Relaxed surfaces of Fe7Ge (I4/mmm)

Miller indices refer to the conventional cell with roughly a = 3.5 Å, c = 15.3 Å. A slab's termination, or an adsorbate's site, needn't be the most stable one. Unless it was free, the lattice is the bulk crystal's, which may come from another functional.

A (001) slab with O added as an adsorbate (56 Fe, 8 Ge and 1 O atoms, net moment 152.1 μB), relaxed in r2SCAN with the first 32 atoms held:
65
Lattice="7.0485 0 0 0 7.0485 0 0 0 27.8508" pbc="T T F"
Fe 0 0 5.847
Fe 3.524 0 5.847
Ge 1.762 1.762 5.807
Ge 5.286 1.762 5.807
Fe 0 3.524 5.847
Fe 3.524 3.524 5.847
Ge 1.762 5.286 5.807
Ge 5.286 5.286 5.807
Fe 1.762 0 7.762
Fe 5.286 0 7.762
Fe 0 1.762 7.762
Fe 3.524 1.762 7.762
Fe 1.762 3.524 7.762
Fe 5.286 3.524 7.762
Fe 0 5.286 7.762
Fe 3.524 5.286 7.762
Fe 0 0 9.696
Fe 3.524 0 9.696
Fe 0 3.524 9.696
Fe 3.524 3.524 9.696
Fe 1.762 1.762 9.764
Fe 5.286 1.762 9.764
Fe 1.762 5.286 9.764
Fe 5.286 5.286 9.764
Fe 1.762 0 11.711
Fe 5.286 0 11.711
Fe 0 1.762 11.711
Fe 3.524 1.762 11.711
Fe 1.762 3.524 11.711
Fe 5.286 3.524 11.711
Fe 0 5.286 11.711
Fe 3.524 5.286 11.711
Fe 1.762 1.762 13.637
Fe 5.286 1.762 13.638
Ge 3.525 3.525 13.636
Ge 7.047 3.525 13.636
Fe 1.762 5.286 13.638
Fe 5.286 5.286 13.637
Ge 3.525 7.047 13.636
Ge 7.047 7.047 13.636
Fe 3.534 1.762 15.556
Fe 7.039 1.762 15.556
Fe 1.762 3.534 15.556
Fe 5.286 3.529 15.568
Fe 3.529 5.286 15.568
Fe 7.044 5.286 15.568
Fe 1.762 7.039 15.556
Fe 5.286 7.044 15.568
Fe 1.762 1.762 17.432
Fe 5.286 1.762 17.539
Fe 1.762 5.286 17.539
Fe 5.286 5.286 17.528
Fe 0.009 0.009 17.574
Fe 3.515 0.009 17.574
Fe 0.009 3.515 17.574
Fe 3.515 3.515 17.574
Fe 3.592 1.762 19.482
Fe 6.981 1.762 19.482
Fe 1.762 3.592 19.482
Fe 5.286 3.554 19.485
Fe 3.554 5.286 19.485
Fe 7.019 5.286 19.485
Fe 1.762 6.981 19.482
Fe 5.286 7.019 19.485
O 1.762 1.762 20.218

A (112) slab (70 Fe and 10 Ge atoms, net moment 191.6 μB), relaxed in r2SCAN with the first 28 atoms held:
80
Lattice="8.2074 0 0 0 9.9681 0 0 0 26.0326" pbc="T T F"
Fe 4.478 1.246 11.243
Fe 4.478 3.738 11.243
Fe 4.478 6.23 11.243
Fe 4.478 8.722 11.243
Fe 2.18 0 11.819
Fe 2.244 2.492 11.839
Fe 2.18 4.984 11.819
Fe 2.244 7.476 11.839
Fe 8.154 1.246 12.415
Fe 8.154 3.738 12.415
Fe 8.154 6.23 12.415
Fe 8.154 8.722 12.415
Ge 5.937 0 13.016
Fe 5.937 2.492 13.016
Ge 5.937 4.984 13.016
Fe 5.937 7.476 13.016
Fe 3.721 1.246 13.618
Fe 3.721 3.738 13.618
Fe 3.721 6.23 13.618
Fe 3.721 8.722 13.618
Fe 1.488 0 14.214
Fe 1.423 2.492 14.193
Fe 1.488 4.984 14.214
Fe 1.423 7.476 14.193
Fe 7.397 1.246 14.789
Fe 7.397 3.738 14.789
Fe 7.397 6.23 14.789
Fe 7.397 8.722 14.789
Fe 3.526 1.094 7.366
Fe 3.533 8.489 7.354
Fe 1.258 2.112 7.832
Fe 1.365 9.598 7.825
Fe 1.379 4.579 7.857
Fe 1.3 7.129 7.87
Ge 7.26 0.735 7.98
Ge 7.25 5.724 7.955
Fe 7.324 3.262 8.304
Fe 7.289 8.223 8.264
Fe 5.089 4.375 8.817
Fe 5.058 6.892 8.848
Fe 5.181 1.882 8.935
Fe 5.134 9.405 8.863
Fe 2.937 2.981 9.392
Fe 2.912 0.465 9.53
Fe 2.936 5.497 9.486
Fe 2.859 7.965 9.55
Fe 0.671 3.986 10.048
Fe 0.678 1.484 10.06
Fe 0.643 6.455 10.056
Fe 0.626 8.967 10.063
Fe 6.661 5.128 10.521
Fe 6.696 0.156 10.581
Ge 6.688 7.619 10.627
Ge 6.729 2.639 10.657
Ge 5.187 2.349 15.406
Ge 5.146 7.33 15.375
Fe 5.213 4.84 15.512
Fe 5.178 9.812 15.452
Fe 3.041 1.001 15.97
Fe 3.024 3.513 15.976
Fe 2.997 5.982 15.984
Fe 2.99 8.484 15.973
Fe 0.808 2.003 16.483
Fe 0.732 4.471 16.547
Fe 0.755 9.503 16.503
Fe 0.731 6.987 16.641
Fe 6.694 8.086 17.097
Fe 6.741 0.563 17.169
Fe 6.816 3.076 17.184
Fe 6.786 5.593 17.215
Fe 4.55 6.706 17.729
Fe 4.586 1.745 17.769
Ge 4.625 4.244 18.078
Ge 4.615 9.233 18.053
Fe 2.302 0.37 18.208
Fe 2.367 2.839 18.162
Fe 2.288 5.39 18.176
Fe 2.409 7.856 18.201
Fe 0.134 1.479 18.678
Fe 0.142 8.874 18.667

A (114) slab (35 Fe and 5 Ge atoms, net moment 95.7 μB), relaxed in r2SCAN with the first 8 atoms held:
40
Lattice="4.9841 0 0 2.492 9.2732 0 0 0 22.5825" pbc="T T F"
Fe 2.492 0.647 11.31
Fe 4.984 0.59 11.273
Fe 1.246 2.959 11.305
Fe 3.738 2.959 11.305
Ge 2.492 5.255 11.291
Fe 4.984 5.255 11.291
Fe 3.738 7.551 11.277
Fe 6.23 7.551 11.277
Ge 2.492 7.979 6.786
Fe 1.251 0.964 7.144
Fe 3.733 0.964 7.144
Fe 4.984 3.294 7.091
Fe 3.729 5.635 7.121
Fe 6.239 5.635 7.121
Fe 2.492 3.287 7.219
Fe 4.984 7.947 7.18
Fe 2.492 6.64 9.098
Fe 2.492 1.926 9.228
Fe 4.984 1.988 9.205
Fe 1.246 4.315 9.208
Fe 3.738 4.315 9.208
Ge 4.984 6.605 9.221
Fe 3.732 8.89 9.177
Fe 6.236 8.89 9.177
Fe 1.252 1.62 13.406
Fe 3.732 1.62 13.406
Ge 4.984 3.905 13.362
Fe 3.738 6.195 13.374
Fe 6.23 6.195 13.374
Fe 4.984 8.522 13.378
Fe 2.492 8.584 13.355
Fe 2.492 3.87 13.485
Fe 1.241 0.273 15.438
Fe 3.743 0.273 15.438
Fe 4.984 2.563 15.403
Fe 2.492 7.223 15.364
Fe 3.729 4.875 15.462
Fe 6.239 4.875 15.462
Fe 4.984 7.216 15.491
Ge 2.492 2.531 15.797

A (101) slab (42 Fe and 6 Ge atoms, net moment 115.7 μB), relaxed in r2SCAN:
48
Lattice="7.0485 0 0 -1.7621 8.016 0 0 0 24.4542" pbc="T T F"
Ge 0.006 7.723 7.091
Fe 0.081 1.523 7.661
Fe 3.434 1.537 7.683
Fe 5.299 3.426 8.149
Fe 1.741 3.481 8.07
Fe 0.006 5.427 8.286
Fe 3.516 5.262 8.419
Fe 1.84 7.168 8.669
Fe 5.211 7.162 8.665
Fe 5.296 1.069 9.213
Fe 1.748 1.083 9.282
Fe 0.032 3.028 9.7
Fe 3.493 2.995 9.739
Fe 1.721 4.989 10.107
Fe 5.332 4.988 10.096
Ge 3.526 6.842 10.479
Ge 0 6.866 10.468
Fe -0.008 0.71 10.927
Fe 3.532 0.707 10.917
Fe 1.73 2.683 11.433
Fe 5.319 2.689 11.357
Fe -0.003 4.598 11.845
Fe 3.53 4.591 11.797
Fe 1.762 6.467 12.227
Fe 5.286 6.467 12.227
Fe 5.29 0.319 12.609
Fe 1.757 0.326 12.657
Fe 3.556 2.234 13.021
Fe -0.032 2.228 13.097
Fe 1.755 4.21 13.537
Fe 5.294 4.208 13.527
Ge -0.002 6.091 13.975
Ge 3.525 6.067 13.986
Fe 1.804 7.945 14.347
Fe 5.241 7.945 14.359
Fe 1.793 1.922 14.716
Fe 5.255 1.889 14.754
Fe -0.01 3.848 15.241
Fe 3.538 3.834 15.172
Fe 1.684 5.765 15.785
Fe 5.362 5.771 15.789
Fe 0.008 7.671 16.035
Fe 3.518 7.506 16.168
Fe -0.013 1.491 16.305
Fe 3.546 1.436 16.385
Fe 1.852 3.38 16.772
Fe 5.206 3.394 16.793
Ge 3.518 5.21 17.364
